Relaxed point defects in LaAuAl3 (I4mm)

Each is one defect in a periodic cell, named by the atoms that it adds and removes. Nearby atoms may have rearranged, and its site needn't be the most stable one. Unless it was free, the lattice is the bulk crystal's, which may come from another functional.

One interstitial H atom (Al6Au2HLa2), relaxed in r2SCAN with the lattice free:
11
Lattice="4.4272 4.3739 -0.0022 4.4401 -4.3869 -0.0007 -6.6581 6.5813 -5.4195" pbc="T T T"
H -1.845 4.396 -4.458
Al 0.099 4.387 -4.457
Al -0.043 8.776 -4.464
Al 0.1 2.193 -2.865
Al 0.091 6.592 -2.857
Al 2.264 4.388 -2.849
Al 2.183 0.01 -2.724
Au 2.331 -2.195 -1.54
Au 2.325 2.214 -1.543
La 4.497 -0.012 -0.086
La 0.039 0.027 -0.044
